Relaxed structures: I4/mcm AgAuF4(100) on I-42m Cu2CdSnS4(001)

1 cell of AgAuF4(100) on 2 of Cu2CdSnS4(001), with [010] along [100]; the film is strained by +2.9% and −1.1% in the plane and −0.6% along its normal. The learned potential PET-MAD placed the film on the substrate, for up to three pairs of terminations. DFT then relaxed up to 6 Å on each side of the interface, with the rest of the substrate held and the rest of the film rigid, and the same atoms of each slab alone.

The interface (16 Ag, 16 Au, 10 Cd, 20 Cu, 64 F, 40 S and 10 Sn atoms), relaxed in r2SCAN+rVV10:
176
Lattice="5.559 0 0 0 11.1179 0 0 0 61.44" pbc="T T F"
Cu 0.001 2.786 6.521
Cu 0.001 8.345 6.521
S 4.006 1.345 6.6
S 1.565 4.215 6.6
S 4.006 6.905 6.6
S 1.565 9.774 6.6
Cd 0.002 -0.001 8.106
Sn 2.784 2.78 8.135
Cd 0.002 5.559 8.106
Sn 2.784 8.339 8.135
S 1.438 1.434 9.662
S 4.131 4.121 9.662
S 1.438 6.993 9.662
S 4.131 9.68 9.662
Cu 0.003 2.775 10.837
Cu 2.784 5.553 10.834
Cu 0.003 8.334 10.837
Cu 2.784 11.112 10.834
S 4.217 1.342 12.034
S 1.342 4.217 12.034
S 4.217 6.901 12.034
S 1.342 9.776 12.034
Sn 0 0 13.554
Cd 2.78 2.78 13.554
Sn 0 5.559 13.554
Cd 2.78 8.338 13.554
S 1.342 1.342 15.073
S 4.217 4.217 15.073
S 1.342 6.901 15.073
S 4.217 9.776 15.073
Cu 2.78 0 16.268
Cu 0 2.78 16.268
Cu 2.78 5.559 16.268
Cu 0 8.338 16.268
S 4.122 1.437 17.462
S 1.437 4.122 17.462
S 4.122 6.996 17.462
S 1.437 9.681 17.462
Cd 0 0 18.982
Sn 2.78 2.78 18.982
Cd 0 5.559 18.982
Sn 2.78 8.338 18.982
S 1.437 1.437 20.502
S 4.122 4.122 20.502
S 1.437 6.996 20.502
S 4.122 9.681 20.502
Cu 2.78 0 21.696
Cu 0 2.78 21.696
Cu 2.78 5.559 21.696
Cu 0 8.338 21.696
S 4.217 1.342 22.891
S 1.342 4.217 22.891
S 4.217 6.901 22.891
S 1.342 9.776 22.891
Sn 0 0 24.41
Cd 2.78 2.78 24.41
Sn 0 5.559 24.41
Cd 2.78 8.338 24.41
S 1.342 1.342 25.93
S 4.217 4.217 25.93
S 1.342 6.901 25.93
S 4.217 9.776 25.93
Cu 5.558 2.777 27.131
Cu 2.785 5.561 27.117
Cu 5.554 8.338 27.133
Cu 2.777 11.113 27.145
S 4.168 1.401 28.324
S 1.45 4.122 28.305
S 4.085 7.022 28.314
S 1.381 9.715 28.333
Sn 2.838 2.792 29.802
Cd 0.05 5.637 29.81
Sn 2.709 8.345 29.843
Cd 0.037 0.021 29.989
S 4.129 4.213 31.269
S 3.872 9.828 31.322
S 1.718 1.379 31.435
S 1.456 6.99 31.445
Cu 0.071 2.734 31.662
Cu 5.378 8.337 31.861
F 5.032 1.454 33.295
F 3.95 7.194 33.251
F 0.253 9.883 33.487
F 2.6 4.726 33.682
Ag 1.797 8.123 34.041
Ag 1.483 2.711 34.109
Au 4.329 5.495 34.167
Au 4.341 10.991 34.242
F 0.413 6.353 34.736
F 2.992 1.074 35.018
F 4.923 3.831 35.022
F 3.518 9.427 35.147
F 0.472 1.127 36.054
F 2.67 6.645 36.099
F 0.645 9.424 36.089
F 2.39 3.81 36.163
Ag 4.26 2.542 36.983
Au 1.53 5.333 37.024
Ag 4.351 8.139 37.012
Au 1.526 10.896 37.012
F 0.596 6.814 37.908
F 2.449 1.22 37.96
F 0.44 4.02 37.969
F 2.549 9.557 37.992
F 5.297 1.189 38.809
F 3.296 4.045 38.813
F 3.301 6.744 38.814
F 5.299 9.598 38.807
Ag 1.517 2.612 39.816
Au 4.301 5.396 39.807
Ag 1.52 8.178 39.809
Au 4.303 10.953 39.807
F 3.308 1.189 40.81
F 5.296 4.049 40.808
F 5.29 6.747 40.813
F 3.307 9.607 40.813
F 0.522 1.185 41.608
F 2.52 4.039 41.601
F 2.517 6.748 41.603
F 0.517 9.604 41.607
Ag 4.3 2.619 42.604
Au 1.523 5.394 42.601
Ag 4.296 8.171 42.61
Au 1.522 10.955 42.601
F 2.511 1.188 43.608
F 0.528 4.048 43.607
F 0.528 6.748 43.604
F 2.517 9.608 43.602
F 5.297 1.189 44.398
F 3.296 4.045 44.401
F 3.301 6.744 44.402
F 5.299 9.598 44.395
Ag 1.517 2.612 45.404
Au 4.301 5.396 45.395
Ag 1.52 8.178 45.398
Au 4.303 10.953 45.395
F 3.308 1.189 46.398
F 5.296 4.049 46.396
F 5.29 6.747 46.402
F 3.307 9.607 46.401
F 0.522 1.185 47.197
F 2.52 4.039 47.189
F 2.517 6.748 47.192
F 0.517 9.604 47.196
Ag 4.3 2.619 48.192
Au 1.523 5.394 48.189
Ag 4.296 8.171 48.198
Au 1.522 10.955 48.189
F 2.511 1.188 49.196
F 0.528 4.048 49.196
F 0.528 6.748 49.192
F 2.517 9.608 49.19
F 5.317 1.239 50.069
F 3.279 3.995 50.064
F 3.283 6.794 50.064
F 5.324 9.554 50.064
Au 4.247 5.393 51.021
Au 4.355 10.952 51.022
Ag 1.522 2.611 51.084
Ag 1.521 8.173 51.081
F 3.376 1.228 51.971
F 5.227 3.995 51.968
F 5.22 6.789 51.974
F 3.381 9.555 51.975
F 0.628 1.21 53.036
F 2.428 4.023 53.032
F 2.412 6.77 53.04
F 0.62 9.574 53.034
Ag 4.298 2.61 53.804
Ag 4.299 8.17 53.814
Au 1.346 5.388 53.925
Au 1.7 10.947 53.919
F 2.754 1.194 54.794
F 0.305 4.008 54.796
F 0.292 6.754 54.797
F 2.748 9.573 54.792

The strained slab of I4/mcm AgAuF4(100) alone (16 Ag, 16 Au and 64 F atoms), relaxed in r2SCAN+rVV10:
96
Lattice="5.559 0 0 0 11.1179 0 0 0 35.84" pbc="T T F"
F 5.555 1.241 7.176
F 3.043 4.068 7.178
F 3.035 6.797 7.176
F 5.551 9.63 7.176
Au 4.105 5.436 8.043
Au 4.487 10.996 8.042
Ag 1.516 2.657 8.186
Ag 1.516 8.217 8.185
F 3.41 1.257 8.923
F 5.186 4.062 8.925
F 5.179 6.818 8.923
F 3.407 9.62 8.923
F 0.587 1.28 9.985
F 2.441 4.04 9.984
F 2.442 6.839 9.985
F 0.591 9.599 9.983
Ag 4.293 2.662 10.856
Au 1.462 5.439 10.929
Ag 4.295 8.219 10.854
Au 1.567 10.999 10.929
F 2.536 1.288 11.876
F 0.489 4.035 11.876
F 0.492 6.847 11.875
F 2.541 9.594 11.875
F 5.29 1.237 12.729
F 3.29 4.092 12.733
F 3.294 6.792 12.734
F 5.293 9.646 12.727
Ag 1.51 2.659 13.736
Au 4.295 5.444 13.726
Ag 1.514 8.225 13.729
Au 4.296 11.001 13.726
F 3.301 1.237 14.729
F 5.29 4.097 14.727
F 5.284 6.794 14.733
F 3.301 9.654 14.733
F 0.515 1.233 15.528
F 2.513 4.087 15.521
F 2.511 6.796 15.523
F 0.51 9.651 15.527
Ag 4.293 2.666 16.523
Au 1.517 5.442 16.521
Ag 4.29 8.218 16.53
Au 1.515 11.003 16.521
F 2.504 1.235 17.527
F 0.521 4.095 17.527
F 0.522 6.795 17.524
F 2.51 9.656 17.522
F 5.29 1.237 18.317
F 3.29 4.092 18.321
F 3.294 6.792 18.322
F 5.293 9.646 18.315
Ag 1.51 2.659 19.324
Au 4.295 5.444 19.315
Ag 1.514 8.225 19.318
Au 4.296 11.001 19.315
F 3.301 1.237 20.318
F 5.29 4.097 20.316
F 5.284 6.794 20.322
F 3.301 9.654 20.321
F 0.515 1.233 21.116
F 2.513 4.087 21.109
F 2.511 6.796 21.112
F 0.51 9.651 21.115
Ag 4.293 2.666 22.112
Au 1.517 5.442 22.109
Ag 4.29 8.218 22.118
Au 1.515 11.003 22.109
F 2.504 1.235 23.116
F 0.521 4.095 23.115
F 0.522 6.795 23.112
F 2.51 9.656 23.11
F 5.31 1.287 23.989
F 3.272 4.043 23.983
F 3.276 6.841 23.984
F 5.317 9.602 23.983
Au 4.241 5.44 24.94
Au 4.348 10.999 24.942
Ag 1.515 2.659 25.004
Ag 1.515 8.22 25
F 3.369 1.276 25.891
F 5.221 4.043 25.888
F 5.213 6.837 25.894
F 3.374 9.602 25.895
F 0.622 1.258 26.956
F 2.421 4.071 26.952
F 2.405 6.818 26.96
F 0.613 9.621 26.954
Ag 4.292 2.658 27.724
Ag 4.292 8.218 27.734
Au 1.339 5.435 27.845
Au 1.694 10.994 27.839
F 2.747 1.241 28.713
F 0.299 4.056 28.716
F 0.285 6.802 28.716
F 2.741 9.621 28.711
